Relaxed structures: Re(0001) on TaN(001) (rock salt structure)

The metal film is strained to fit the substrate, and the learned potential PET-MAD placed it. DFT then relaxed the substrate's upper half and the film's two nearest planes, with the rest of the film rigid.

The substrate's slab alone (40 N and 40 Ta atoms), relaxed in r2SCAN+rVV10:
80
Lattice="3.1021 9.3063 0 -9.3063 3.1021 0 0 0 27.3694" pbc="T T F"
N -4.662 1.561 5.5
N -1.56 1.561 5.5
N -7.764 4.663 5.5
N -4.662 4.663 5.5
N -1.56 4.663 5.5
N 1.542 4.663 5.5
N -4.662 7.765 5.5
N -1.56 7.765 5.5
N 1.542 7.765 5.5
N -4.662 10.867 5.5
Ta -0.009 0.009 5.83
Ta -6.213 3.111 5.83
Ta -3.111 3.111 5.83
Ta -0.009 3.111 5.83
Ta -6.213 6.213 5.83
Ta -3.111 6.213 5.83
Ta -0.009 6.213 5.83
Ta -6.213 9.315 5.83
Ta -3.111 9.315 5.83
Ta -0.009 9.315 5.83
N 0 0 7.877
Ta -4.653 1.551 7.877
Ta -1.551 1.551 7.877
N -6.204 3.102 7.877
N -3.102 3.102 7.877
N 0 3.102 7.877
Ta -7.755 4.653 7.877
Ta -4.653 4.653 7.877
Ta -1.551 4.653 7.877
Ta 1.551 4.653 7.877
N -6.204 6.204 7.877
N -3.102 6.204 7.877
N 0 6.204 7.877
Ta -4.653 7.755 7.877
Ta -1.551 7.755 7.877
Ta 1.551 7.755 7.877
N -6.204 9.306 7.877
N -3.102 9.306 7.877
N 0 9.306 7.877
Ta -4.653 10.857 7.877
N -1.373 1.551 10.044
N -7.941 4.654 10.045
N -4.479 4.653 10.048
N -1.735 4.653 10.048
N -7.579 7.757 10.045
N -4.84 7.755 10.045
N -1.376 7.757 10.047
N 1.366 7.758 10.047
N -4.477 10.855 10.046
N -1.736 10.856 10.048
Ta -0.003 3.264 10.148
Ta -6.21 6.044 10.148
Ta -3.108 9.144 10.149
Ta -6.21 9.469 10.148
Ta -3.105 2.942 10.153
Ta -6.211 3.261 10.153
Ta -0.003 6.046 10.154
Ta -3.108 6.365 10.154
Ta -0.004 9.469 10.153
Ta -6.206 12.248 10.151
Ta -4.636 1.563 12.121
Ta -1.586 1.551 12.119
Ta -7.723 4.644 12.12
Ta -4.68 4.64 12.122
Ta -1.53 4.669 12.123
Ta 1.514 4.663 12.12
Ta -1.571 7.744 12.121
Ta 1.573 7.75 12.121
Ta -4.623 7.752 12.118
Ta -4.682 10.864 12.12
N -0.009 0.022 12.447
N -0.002 3.083 12.434
N -6.209 6.224 12.435
N -6.2 9.285 12.444
N -3.101 9.321 12.438
N -0.006 9.291 12.443
N -6.208 3.08 12.468
N -3.098 3.123 12.453
N -3.11 6.184 12.455
N -0.001 6.227 12.47

The substrate's slab alone (40 N and 40 Ta atoms), relaxed in r2SCAN+rVV10:
80
Lattice="3.1021 9.3063 0 -9.3063 3.1021 0 0 0 27.3694" pbc="T T F"
N -4.662 1.561 5.5
N -1.56 1.561 5.5
N -7.764 4.663 5.5
N -4.662 4.663 5.5
N -1.56 4.663 5.5
N 1.542 4.663 5.5
N -4.662 7.765 5.5
N -1.56 7.765 5.5
N 1.542 7.765 5.5
N -4.662 10.867 5.5
Ta -0.009 0.009 5.83
Ta -6.213 3.111 5.83
Ta -3.111 3.111 5.83
Ta -0.009 3.111 5.83
Ta -6.213 6.213 5.83
Ta -3.111 6.213 5.83
Ta -0.009 6.213 5.83
Ta -6.213 9.315 5.83
Ta -3.111 9.315 5.83
Ta -0.009 9.315 5.83
N 0 0 7.877
Ta -4.653 1.551 7.877
Ta -1.551 1.551 7.877
N -6.204 3.102 7.877
N -3.102 3.102 7.877
N 0 3.102 7.877
Ta -7.755 4.653 7.877
Ta -4.653 4.653 7.877
Ta -1.551 4.653 7.877
Ta 1.551 4.653 7.877
N -6.204 6.204 7.877
N -3.102 6.204 7.877
N 0 6.204 7.877
Ta -4.653 7.755 7.877
Ta -1.551 7.755 7.877
Ta 1.551 7.755 7.877
N -6.204 9.306 7.877
N -3.102 9.306 7.877
N 0 9.306 7.877
Ta -4.653 10.857 7.877
N -4.637 1.561 10.057
N -1.535 1.561 10.057
N -7.739 4.663 10.057
N -4.637 4.663 10.057
N -1.535 4.663 10.057
N -7.739 7.765 10.057
N -4.637 7.765 10.057
N -1.535 7.765 10.057
N 1.567 7.765 10.057
N -4.637 10.867 10.057
Ta -9.294 3.111 10.215
Ta -6.191 3.111 10.215
Ta -3.089 3.111 10.215
Ta 0.013 3.111 10.215
Ta -6.191 6.213 10.215
Ta -3.089 6.213 10.215
Ta 0.013 6.213 10.215
Ta -6.191 9.315 10.215
Ta -3.089 9.315 10.215
Ta 0.013 9.315 10.215
Ta -1.56 1.549 12.167
Ta -7.765 4.651 12.167
Ta -4.663 4.651 12.167
Ta -1.561 4.651 12.167
Ta 1.542 4.651 12.167
Ta -4.663 7.753 12.167
Ta -1.56 7.753 12.167
Ta 1.541 7.753 12.167
Ta -4.663 10.855 12.167
Ta -1.561 10.855 12.167
N -6.211 3.1 12.524
N -3.109 3.1 12.524
N -0.007 3.1 12.524
N -6.211 6.202 12.524
N -3.109 6.203 12.524
N -0.007 6.202 12.524
N -6.211 9.305 12.524
N -3.109 9.305 12.524
N -0.007 9.305 12.524
N 3.095 9.305 12.524

The strained film alone (60 Re atoms), relaxed in r2SCAN+rVV10:
60
Lattice="3.1021 9.3063 0 -9.3063 3.1021 0 0 0 27.3694" pbc="T T F"
Re -1.318 1.338 14.739
Re -4.007 1.545 14.739
Re 0.129 3.613 14.739
Re -2.559 3.82 14.739
Re -5.248 4.026 14.739
Re -7.936 4.233 14.739
Re 1.577 5.888 14.739
Re -1.112 6.094 14.739
Re -3.8 6.301 14.739
Re -6.489 6.508 14.739
Re 0.336 8.369 14.739
Re -2.353 8.576 14.739
Re -5.041 8.783 14.739
Re -3.593 11.058 14.739
Re -6.282 11.264 14.739
Re 0.071 2.032 16.849
Re -2.618 2.239 16.849
Re -5.306 2.446 16.849
Re -1.17 4.514 16.849
Re -3.859 4.721 16.849
Re -6.547 4.927 16.849
Re 0.277 6.789 16.849
Re -2.411 6.995 16.849
Re -5.1 7.202 16.849
Re -7.788 7.409 16.849
Re 1.725 9.064 16.849
Re -0.963 9.27 16.849
Re -3.652 9.477 16.849
Re -6.34 9.684 16.849
Re -4.893 11.959 16.849
Re -1.337 1.329 19.159
Re -4.025 1.536 19.159
Re 0.111 3.604 19.159
Re -2.577 3.81 19.159
Re -5.266 4.017 19.159
Re -7.954 4.224 19.159
Re 1.559 5.878 19.159
Re -1.13 6.085 19.159
Re -3.818 6.292 19.159
Re -6.507 6.499 19.159
Re 0.318 8.36 19.159
Re -2.371 8.567 19.159
Re -5.059 8.774 19.159
Re -3.611 11.049 19.159
Re -6.3 11.255 19.159
Re 0.042 2.018 21.384
Re -2.646 2.225 21.384
Re -5.335 2.432 21.384
Re -1.199 4.5 21.384
Re -3.887 4.707 21.384
Re -6.576 4.913 21.384
Re 0.249 6.775 21.384
Re -2.439 6.981 21.384
Re -5.128 7.188 21.384
Re -7.816 7.395 21.384
Re 1.697 9.05 21.384
Re -0.992 9.256 21.384
Re -3.68 9.463 21.384
Re -6.369 9.67 21.384
Re -4.921 11.945 21.384
